Relaxed structures from a DFT study of Ta on Cu's site at the top of the slip by 1/6[11-2] on (111) in Cu (Fm-3m)

They can include metastable forms and reference structures, such as a clean host or a free molecule. Learned potentials proposed many of the starting structures, and made any amorphous part.

A guest at one site (Cu131Ta), relaxed in r2SCAN with the slip held:
132
Lattice="7.5852 -4.3793 0 0 8.7586 0 -0.5942 -0.343 22.775" pbc="T T T"
Cu 6.322 -3.648 0.989
Cu 2.529 -1.457 0.986
Cu 5.056 -1.459 0.99
Cu 1.264 0.73 0.99
Cu 3.793 0.728 0.989
Cu 6.32 0.731 0.99
Cu 0.003 2.918 0.986
Cu 2.527 2.92 0.989
Cu 5.054 2.918 0.985
Cu 1.265 5.108 0.99
Cu 3.793 5.108 0.99
Cu 0.002 7.299 0.989
Cu 6.328 -0.733 3.042
Cu 2.529 1.46 3.043
Cu 5.056 1.459 3.049
Cu 3.791 3.65 3.049
Cu 6.314 3.645 3.04
Cu 2.529 5.847 3.042
Cu 5.057 -2.919 3.052
Cu 1.263 -0.73 3.051
Cu 3.794 -0.731 3.051
Cu -0.001 1.459 3.051
Cu 1.264 3.651 3.051
Cu 0.001 5.839 3.052
Cu 3.794 -2.182 5.117
Cu 6.326 -2.191 5.118
Cu -0.015 -0.009 5.096
Cu 2.528 0 5.102
Cu 5.071 -0.009 5.097
Cu 1.264 2.189 5.102
Cu 3.791 2.189 5.103
Cu 6.315 2.185 5.111
Cu 0.007 4.376 5.117
Cu 2.528 4.396 5.097
Cu 5.05 4.377 5.111
Cu 1.266 6.574 5.118
Cu 1.243 0.718 7.146
Cu 3.813 0.714 7.148
Cu 2.525 2.945 7.148
Cu 6.304 -3.66 7.169
Cu 5.072 -1.462 7.181
Cu 2.531 -1.443 7.19
Cu 6.337 0.717 7.171
Cu 0.015 2.913 7.19
Cu 5.044 2.912 7.178
Cu 1.27 5.123 7.181
Cu 3.79 5.129 7.171
Cu -0.018 7.29 7.169
Cu 1.22 -0.778 9.243
Cu -0.064 1.446 9.243
Cu 5.123 1.454 9.238
Cu 6.311 3.644 9.248
Cu 3.82 3.71 9.238
Cu 5.052 -2.914 9.252
Cu 3.82 -0.762 9.281
Cu 6.326 -0.734 9.256
Ta 2.537 1.465 9.308
Cu 1.25 3.689 9.281
Cu 0.003 5.832 9.252
Cu 2.527 5.845 9.256
Cu 4.479 -1.827 11.403
Cu 6.999 -1.794 11.389
Cu 0.693 0.4 11.368
Cu 5.723 0.382 11.389
Cu 4.43 2.558 11.356
Cu 6.989 2.583 11.376
Cu 0.657 4.792 11.403
Cu 3.193 4.766 11.389
Cu 5.731 4.761 11.376
Cu 1.946 6.959 11.389
Cu 3.221 0.339 11.487
Cu 1.904 2.619 11.487
Cu 6.992 -3.262 13.45
Cu 5.728 3.307 13.436
Cu 0.672 7.686 13.45
Cu 3.203 -1.101 13.498
Cu 5.725 -1.068 13.458
Cu 1.93 1.114 13.485
Cu 4.469 1.123 13.478
Cu 6.987 1.127 13.454
Cu 0.648 3.324 13.498
Cu 3.207 3.309 13.478
Cu 1.937 5.492 13.458
Cu 4.469 5.488 13.454
Cu 5.726 -2.529 15.519
Cu 1.932 -0.347 15.527
Cu 4.461 -0.342 15.528
Cu 6.98 -0.333 15.535
Cu 0.666 1.846 15.527
Cu 3.197 1.846 15.533
Cu 5.73 1.854 15.518
Cu 1.935 4.034 15.528
Cu 4.471 4.035 15.518
Cu 6.993 4.037 15.514
Cu 0.673 6.224 15.519
Cu 3.202 6.212 15.535
Cu 4.462 -1.801 17.586
Cu 6.991 -1.802 17.583
Cu 0.668 0.386 17.584
Cu 3.198 0.386 17.588
Cu 5.723 0.392 17.588
Cu 1.933 2.576 17.588
Cu 4.463 2.577 17.582
Cu 6.993 2.577 17.579
Cu 0.671 4.765 17.586
Cu 3.202 4.76 17.588
Cu 5.728 4.768 17.579
Cu 1.935 6.955 17.583
Cu 6.99 -3.262 19.643
Cu 3.197 -1.073 19.647
Cu 5.727 -1.071 19.643
Cu 1.934 1.116 19.642
Cu 4.461 1.119 19.648
Cu 6.992 1.117 19.643
Cu 0.669 3.305 19.647
Cu 3.2 3.304 19.648
Cu 5.727 3.307 19.642
Cu 1.936 5.496 19.643
Cu 4.463 5.497 19.643
Cu 0.67 7.684 19.643
Cu 5.726 -2.531 21.704
Cu 1.933 -0.341 21.703
Cu 4.462 -0.343 21.702
Cu 6.99 -0.342 21.706
Cu 0.671 1.845 21.703
Cu 3.195 1.845 21.706
Cu 5.728 1.847 21.704
Cu 1.934 4.036 21.702
Cu 4.464 4.037 21.704
Cu 6.992 4.037 21.702
Cu 0.671 6.225 21.704
Cu 3.199 6.225 21.706

A guest at one site (Cu131Ta), relaxed in r2SCAN with the slip held:
132
Lattice="7.5852 -4.3793 0 0 8.7586 0 -0.5942 -0.343 22.775" pbc="T T T"
Cu 6.32 -3.651 0.985
Cu 2.53 -1.461 0.985
Cu 5.065 -1.464 0.976
Cu 1.265 0.731 0.977
Cu 3.793 0.729 0.985
Cu 6.321 0.73 0.986
Cu 0 2.921 0.985
Cu 2.527 2.92 0.985
Cu 5.049 2.915 0.975
Cu 1.264 5.118 0.976
Cu 3.792 5.109 0.986
Cu -0.002 7.299 0.985
Cu 1.264 -0.73 3.035
Cu 3.809 -0.74 3.029
Cu 0 1.46 3.035
Cu 2.528 1.46 3.036
Cu 5.052 1.456 3.05
Cu 3.787 3.647 3.05
Cu 6.304 3.64 3.03
Cu 1.264 3.669 3.029
Cu 5.062 -2.923 3.051
Cu 6.327 -0.732 3.051
Cu 0 5.845 3.051
Cu 2.53 5.845 3.051
Cu 3.807 -2.195 5.113
Cu 6.331 -2.196 5.121
Cu -0.027 -0.016 5.076
Cu 2.556 -0.016 5.075
Cu 5.07 -0.009 5.112
Cu 1.264 2.222 5.075
Cu 3.782 2.183 5.119
Cu 6.306 2.182 5.111
Cu 0.002 4.394 5.113
Cu 2.527 4.395 5.112
Cu 5.043 4.37 5.111
Cu 1.264 6.581 5.121
Cu 6.267 -3.648 7.191
Cu 2.554 -1.506 7.196
Cu 5.056 -1.458 7.192
Ta 1.264 0.73 7.208
Cu 3.846 0.731 7.191
Cu 6.322 0.728 7.188
Cu 5.057 2.92 7.186
Cu -0.027 2.965 7.196
Cu 2.556 2.966 7.191
Cu 1.265 5.108 7.192
Cu 3.791 5.111 7.188
Cu -0.026 7.252 7.191
Cu 5.037 -2.909 9.266
Cu 1.256 -0.765 9.325
Cu 3.777 -0.721 9.268
Cu 6.304 -0.729 9.277
Cu -0.034 1.471 9.325
Cu 2.577 1.488 9.319
Cu 5.081 1.47 9.264
Cu 1.264 3.632 9.268
Cu 3.813 3.665 9.264
Cu 6.33 3.655 9.257
Cu -0.001 5.817 9.266
Cu 2.521 5.824 9.277
Cu 4.466 -1.8 11.387
Cu 6.981 -1.784 11.425
Cu 0.671 0.387 11.413
Cu 3.197 0.376 11.415
Cu 5.724 0.394 11.391
Cu 1.924 2.581 11.415
Cu 4.457 2.573 11.382
Cu 6.995 2.577 11.385
Cu 0.674 4.768 11.387
Cu 3.203 4.76 11.391
Cu 5.729 4.77 11.385
Cu 1.946 6.937 11.425
Cu 5.727 3.306 13.448
Cu 6.99 -3.262 13.46
Cu 3.201 -1.077 13.465
Cu 5.719 -1.065 13.469
Cu 1.933 1.116 13.469
Cu 4.464 1.12 13.457
Cu 6.992 1.117 13.455
Cu 0.668 3.311 13.465
Cu 3.202 3.306 13.457
Cu 1.937 5.485 13.469
Cu 4.463 5.497 13.455
Cu 0.67 7.684 13.46
Cu 5.727 -2.532 15.516
Cu 1.934 -0.344 15.521
Cu 4.46 -0.339 15.524
Cu 6.991 -0.343 15.523
Cu 0.669 1.847 15.521
Cu 3.2 1.847 15.518
Cu 5.728 1.847 15.515
Cu 1.937 4.032 15.524
Cu 4.464 4.037 15.515
Cu 6.99 4.035 15.516
Cu 0.67 6.226 15.516
Cu 3.198 6.226 15.523
Cu 4.464 -1.802 17.578
Cu 6.989 -1.804 17.581
Cu 0.669 0.387 17.575
Cu 3.197 0.389 17.582
Cu 5.727 0.388 17.579
Cu 1.935 2.574 17.582
Cu 4.463 2.577 17.577
Cu 6.991 2.576 17.577
Cu 0.672 4.767 17.578
Cu 3.199 4.766 17.579
Cu 5.726 4.767 17.577
Cu 1.933 6.955 17.581
Cu 6.993 -3.264 19.636
Cu 3.198 -1.073 19.636
Cu 5.726 -1.072 19.64
Cu 1.931 1.115 19.639
Cu 4.463 1.117 19.639
Cu 6.992 1.116 19.638
Cu 0.67 3.306 19.636
Cu 3.199 3.307 19.639
Cu 5.728 3.307 19.636
Cu 1.935 5.495 19.64
Cu 4.463 5.497 19.638
Cu 0.669 7.688 19.636
Cu 5.73 -2.534 21.694
Cu 1.935 -0.344 21.699
Cu 4.461 -0.342 21.699
Cu 6.991 -0.344 21.699
Cu 0.669 1.848 21.699
Cu 3.195 1.845 21.694
Cu 5.728 1.847 21.698
Cu 1.934 4.035 21.699
Cu 4.464 4.037 21.698
Cu 6.99 4.036 21.699
Cu 0.67 6.23 21.694
Cu 3.198 6.226 21.699

A guest at one site (Cu131Ta), relaxed in r2SCAN with the slip held:
132
Lattice="7.5852 -4.3793 0 0 8.7586 0 -0.5942 -0.343 22.775" pbc="T T T"
Cu 6.321 -3.649 0.969
Cu 2.547 -1.47 0.963
Cu 5.063 -1.462 0.986
Cu 1.265 0.73 0.97
Cu 3.788 0.726 0.986
Cu 6.32 0.736 0.986
Cu 0 2.941 0.963
Cu 2.522 2.917 0.986
Cu 5.039 2.909 0.963
Cu 1.265 5.115 0.986
Cu 3.797 5.105 0.986
Cu 0 7.298 0.969
Cu 1.294 -0.748 3.006
Cu 3.806 -0.739 3.048
Cu 6.323 -0.713 3.048
Cu -0.001 1.494 3.006
Cu 5.041 1.453 3.048
Cu 3.779 3.64 3.048
Cu 6.292 3.633 3.006
Cu 1.263 3.666 3.048
Cu 2.544 5.832 3.048
Cu 5.068 -2.926 3.055
Cu 2.517 1.453 3.056
Cu 0 5.852 3.055
Cu 3.793 -2.19 5.127
Cu 6.295 -2.143 5.128
Ta 0 0 5.128
Cu 2.581 0 5.128
Cu 5.057 0 5.127
Cu 6.295 2.143 5.128
Cu 1.29 2.236 5.128
Cu 3.792 2.19 5.127
Cu 0 4.38 5.127
Cu 2.528 4.379 5.127
Cu 5.004 4.38 5.128
Cu 1.291 6.523 5.128
Cu 6.291 -3.632 7.249
Cu 2.518 -1.453 7.199
Cu 5.041 -1.453 7.207
Cu 1.293 0.747 7.25
Cu 3.807 0.74 7.206
Cu 6.323 0.712 7.206
Cu 0.001 2.907 7.199
Cu 2.544 2.927 7.206
Cu 5.068 2.926 7.198
Cu 1.262 5.093 7.207
Cu 3.778 5.119 7.206
Cu 0 7.264 7.249
Cu 5.037 -2.912 9.294
Cu 1.265 -0.729 9.287
Cu 3.789 -0.727 9.27
Cu 6.319 -0.738 9.268
Cu 0.001 1.46 9.287
Cu 2.55 1.473 9.291
Cu 5.064 1.462 9.267
Cu 1.265 3.644 9.27
Cu 6.321 3.649 9.286
Cu 3.798 3.654 9.267
Cu -0.003 5.818 9.294
Cu 2.52 5.841 9.268
Cu 4.458 -1.795 11.403
Cu 6.987 -1.8 11.393
Cu 0.671 0.387 11.4
Cu 3.199 0.383 11.394
Cu 5.728 0.388 11.389
Cu 1.932 2.579 11.394
Cu 4.461 2.575 11.389
Cu 6.993 2.577 11.395
Cu 0.674 4.758 11.403
Cu 3.2 4.767 11.389
Cu 5.729 4.768 11.395
Cu 1.934 6.951 11.393
Cu 6.991 -3.261 13.455
Cu 3.196 -1.071 13.459
Cu 5.727 -1.073 13.458
Cu 1.936 1.118 13.454
Cu 4.463 1.116 13.453
Cu 6.991 1.118 13.451
Cu 0.67 3.303 13.459
Cu 3.198 3.307 13.453
Cu 5.726 3.306 13.453
Cu 1.934 5.496 13.458
Cu 4.463 5.495 13.451
Cu 0.671 7.685 13.455
Cu 5.726 -2.534 15.515
Cu 1.933 -0.341 15.516
Cu 4.463 -0.343 15.514
Cu 6.992 -0.342 15.512
Cu 0.671 1.844 15.516
Cu 3.199 1.847 15.513
Cu 5.727 1.846 15.513
Cu 1.934 4.037 15.514
Cu 4.462 4.037 15.513
Cu 6.991 4.036 15.509
Cu 0.668 6.226 15.515
Cu 3.2 6.227 15.512
Cu 4.462 -1.802 17.575
Cu 6.991 -1.803 17.57
Cu 0.667 0.385 17.574
Cu 3.199 0.387 17.574
Cu 5.728 0.386 17.573
Cu 1.935 2.577 17.574
Cu 4.464 2.577 17.571
Cu 6.99 2.579 17.571
Cu 0.67 4.765 17.575
Cu 3.198 4.767 17.573
Cu 5.729 4.764 17.571
Cu 1.934 6.956 17.57
Cu 6.99 -3.261 19.634
Cu 3.197 -1.072 19.633
Cu 5.727 -1.074 19.634
Cu 1.931 1.115 19.629
Cu 4.464 1.117 19.633
Cu 6.991 1.12 19.629
Cu 0.67 3.305 19.633
Cu 3.2 3.307 19.633
Cu 5.726 3.306 19.634
Cu 1.934 5.497 19.634
Cu 4.466 5.494 19.629
Cu 0.671 7.684 19.634
Cu 5.727 -2.531 21.695
Cu 1.935 -0.344 21.694
Cu 4.462 -0.343 21.695
Cu 6.991 -0.334 21.685
Cu 0.669 1.848 21.694
Cu 3.191 1.842 21.685
Cu 5.725 1.846 21.695
Cu 1.934 4.036 21.695
Cu 4.462 4.035 21.695
Cu 6.992 4.037 21.687
Cu 0.672 6.225 21.695
Cu 3.207 6.221 21.685

A guest at one site (Cu131Ta), relaxed in r2SCAN with the slip held:
132
Lattice="7.5852 -4.3793 0 0 8.7586 0 -0.5942 -0.343 22.775" pbc="T T T"
Cu 6.268 -3.649 0.997
Cu 5.057 -1.46 0.997
Cu 7.558 -1.413 0.997
Ta 1.265 0.73 0.997
Cu 3.846 0.73 0.997
Cu 6.321 0.73 0.997
Cu 5.057 2.92 0.997
Cu 2.555 2.966 0.997
Cu 1.264 5.109 0.997
Cu 3.793 5.109 0.997
Cu -0.027 7.253 0.997
Cu 2.555 7.252 0.997
Cu 5.043 -2.91 3.077
Cu 1.265 -0.764 3.119
Cu 3.782 -0.723 3.069
Cu 6.306 -0.723 3.077
Cu -0.029 1.477 3.119
Cu 2.557 1.476 3.119
Cu 5.07 1.47 3.077
Cu 1.265 3.637 3.069
Cu 3.808 3.656 3.077
Cu 6.332 3.656 3.069
Cu 0.001 5.822 3.077
Cu 2.527 5.822 3.077
Cu 3.787 -2.188 5.138
Cu 5.052 0.004 5.139
Cu 6.327 2.192 5.139
Cu -0.001 4.373 5.138
Cu 2.53 4.373 5.139
Cu 5.062 4.383 5.139
Cu 6.303 -2.179 5.161
Cu -0.001 0 5.154
Cu 2.529 0 5.156
Cu 1.264 2.19 5.156
Cu 3.81 2.2 5.161
Cu 1.264 6.548 5.161
Cu 6.32 -3.648 7.204
Cu 2.528 -1.462 7.204
Cu 5.049 -1.455 7.213
Cu 1.263 0.729 7.212
Cu 3.793 0.732 7.204
Cu 6.321 0.73 7.204
Cu -0.002 2.921 7.204
Cu 2.53 2.919 7.204
Cu 5.065 2.924 7.214
Cu 1.264 5.1 7.213
Cu 3.793 5.109 7.204
Cu 0.001 7.298 7.204
Cu 5.058 -2.92 9.266
Cu 1.265 -0.731 9.265
Cu 3.789 -0.728 9.271
Cu 6.322 -0.73 9.266
Cu -0.001 1.461 9.265
Cu 2.529 1.46 9.266
Cu 5.055 1.459 9.266
Cu 1.264 3.646 9.271
Cu 3.791 3.649 9.266
Cu 6.325 3.652 9.272
Cu 0 5.841 9.266
Cu 2.528 5.84 9.266
Cu 4.463 -1.802 11.381
Cu 6.99 -1.804 11.384
Cu 0.67 0.387 11.378
Cu 3.198 0.389 11.386
Cu 5.727 0.386 11.382
Cu 1.936 2.575 11.386
Cu 4.463 2.577 11.383
Cu 6.991 2.575 11.384
Cu 0.671 4.766 11.381
Cu 3.198 4.767 11.382
Cu 5.726 4.767 11.384
Cu 1.932 6.956 11.384
Cu 6.993 -3.264 13.442
Cu 3.198 -1.073 13.44
Cu 5.726 -1.073 13.445
Cu 1.931 1.115 13.444
Cu 4.464 1.117 13.444
Cu 6.992 1.115 13.444
Cu 0.67 3.306 13.44
Cu 3.2 3.307 13.444
Cu 5.728 3.307 13.442
Cu 1.934 5.495 13.445
Cu 4.462 5.497 13.444
Cu 0.67 7.688 13.442
Cu 5.73 -2.534 15.499
Cu 1.935 -0.344 15.503
Cu 4.461 -0.343 15.503
Cu 6.991 -0.344 15.503
Cu 0.669 1.848 15.503
Cu 3.195 1.845 15.498
Cu 5.728 1.847 15.503
Cu 1.934 4.035 15.503
Cu 4.464 4.037 15.503
Cu 6.991 4.036 15.504
Cu 0.67 6.229 15.499
Cu 3.198 6.227 15.503
Cu 4.471 -1.807 17.555
Cu 6.991 -1.801 17.564
Cu 0.671 0.387 17.556
Cu 3.199 0.386 17.564
Cu 5.726 0.387 17.564
Cu 1.934 2.578 17.564
Cu 4.455 2.572 17.554
Cu 6.989 2.576 17.564
Cu 0.67 4.775 17.555
Cu 3.198 4.766 17.564
Cu 5.726 4.765 17.564
Cu 1.936 6.955 17.564
Cu 6.991 -3.262 19.613
Cu 3.216 -1.083 19.607
Cu 5.733 -1.075 19.63
Cu 1.935 1.117 19.615
Cu 4.458 1.113 19.63
Cu 6.99 1.123 19.63
Cu 0.67 3.327 19.607
Cu 3.192 3.304 19.63
Cu 5.709 3.296 19.608
Cu 1.935 5.502 19.63
Cu 4.467 5.492 19.63
Cu 0.67 7.685 19.613
Cu 5.738 -2.54 21.7
Cu 1.964 -0.361 21.65
Cu 4.477 -0.353 21.692
Cu 6.992 -0.326 21.692
Cu 3.187 1.84 21.7
Cu 5.711 1.84 21.692
Cu 0.67 1.881 21.65
Cu 4.449 4.026 21.692
Cu 6.962 4.02 21.65
Cu 1.933 4.053 21.692
Cu 0.669 6.239 21.7
Cu 3.214 6.219 21.692

A guest at one site (Cu131Ta), relaxed in r2SCAN with the slip held:
132
Lattice="7.5852 -4.3793 0 0 8.7586 0 -0.5942 -0.343 22.775" pbc="T T T"
Cu 6.336 -3.643 1.011
Cu 2.53 -1.477 1.011
Cu 5.055 -1.476 1.012
Cu 1.275 0.736 1.003
Cu 6.31 0.737 1.004
Cu -0.014 2.929 1.011
Cu 1.249 5.116 1.012
Cu 3.793 5.096 1.004
Cu 0.014 7.309 1.011
Cu 3.793 0.695 1.053
Cu 2.499 2.937 1.053
Cu 5.086 2.936 1.054
Cu 5.058 -2.926 3.074
Cu 3.793 -0.751 3.096
Cu 1.27 -0.728 3.074
Cu 6.315 -0.728 3.073
Cu 0.005 1.464 3.074
Cu 2.528 1.459 3.089
Cu 5.057 1.459 3.091
Cu 1.246 3.66 3.096
Cu 3.792 3.65 3.091
Cu 6.339 3.66 3.096
Cu -0.005 5.843 3.074
Cu 2.527 5.833 3.073
Cu 3.792 -2.199 5.148
Cu 6.321 -2.19 5.139
Cu 0.008 0.005 5.149
Cu 2.529 -0.001 5.139
Cu 5.057 -0.002 5.139
Cu 1.264 2.191 5.139
Cu 3.791 2.189 5.147
Cu 6.322 2.191 5.139
Cu -0.008 4.384 5.148
Cu 2.527 4.38 5.139
Cu 5.058 4.379 5.139
Cu 1.264 6.569 5.139
Cu 6.319 -3.65 7.2
Cu 2.529 -1.458 7.2
Cu 5.056 -1.459 7.2
Cu 1.268 0.732 7.205
Cu 3.793 0.729 7.2
Cu 6.318 0.732 7.204
Cu 0.002 2.919 7.2
Cu 2.528 2.921 7.2
Cu 5.057 2.92 7.199
Cu 1.265 5.108 7.2
Cu 3.793 5.106 7.204
Cu -0.001 7.298 7.2
Cu 5.056 -2.919 9.261
Cu 1.264 -0.731 9.26
Cu 3.793 -0.73 9.264
Cu 6.322 -0.73 9.259
Cu -0.001 1.46 9.26
Cu 2.532 1.462 9.261
Cu 5.055 1.461 9.262
Cu 1.265 3.65 9.264
Cu 3.793 3.647 9.262
Cu 6.32 3.649 9.263
Cu 0 5.838 9.261
Cu 2.529 5.84 9.259
Cu 4.462 -1.804 11.379
Cu 6.991 -1.802 11.377
Cu 0.671 0.387 11.375
Cu 3.198 0.389 11.376
Cu 5.726 0.387 11.374
Cu 1.936 2.575 11.376
Cu 4.459 2.575 11.377
Cu 6.992 2.577 11.378
Cu 0.669 4.767 11.379
Cu 3.198 4.766 11.374
Cu 5.727 4.767 11.378
Cu 1.935 6.955 11.377
Cu 6.992 -3.261 13.438
Cu 3.198 -1.069 13.434
Cu 5.726 -1.072 13.438
Cu 1.934 1.116 13.439
Cu 4.463 1.116 13.439
Cu 6.989 1.117 13.438
Cu 0.673 3.305 13.434
Cu 3.198 3.308 13.439
Cu 5.723 3.304 13.434
Cu 1.935 5.495 13.438
Cu 4.462 5.494 13.438
Cu 0.672 7.686 13.438
Cu 5.727 -2.533 15.499
Cu 1.933 -0.343 15.499
Cu 4.464 -0.344 15.499
Cu 6.999 -0.348 15.49
Cu 0.669 1.845 15.499
Cu 3.2 1.847 15.491
Cu 5.727 1.845 15.499
Cu 1.934 4.038 15.499
Cu 4.462 4.037 15.499
Cu 6.983 4.032 15.489
Cu 0.67 6.226 15.499
Cu 3.199 6.235 15.49
Cu 0.652 0.377 17.542
Cu 3.199 0.386 17.548
Cu 5.745 0.376 17.542
Cu 1.934 2.577 17.548
Cu 4.463 2.577 17.55
Cu 3.198 4.787 17.542
Cu 4.464 -1.797 17.565
Cu 6.996 -1.807 17.565
Cu 6.986 2.572 17.565
Cu 0.676 4.764 17.565
Cu 5.721 4.764 17.565
Cu 1.933 6.962 17.565
Cu 6.977 -3.272 19.627
Cu 3.198 -1.06 19.634
Cu 5.742 -1.08 19.627
Cu 1.905 1.1 19.585
Cu 4.492 1.099 19.585
Cu 7.005 1.107 19.627
Cu 0.681 3.3 19.634
Cu 3.198 3.341 19.585
Cu 5.716 3.3 19.635
Cu 1.936 5.513 19.627
Cu 4.461 5.513 19.627
Cu 0.655 7.679 19.627
Cu 5.727 -2.533 21.707
Cu 1.908 -0.389 21.707
Cu 4.489 -0.39 21.707
Cu 6.991 -0.343 21.707
Cu 0.617 1.847 21.707
Ta 3.198 1.847 21.707
Cu 5.78 1.846 21.706
Cu 6.991 4.036 21.707
Cu 1.907 4.083 21.707
Cu 4.489 4.082 21.706
Cu 0.67 6.226 21.707
Cu 3.198 6.226 21.707
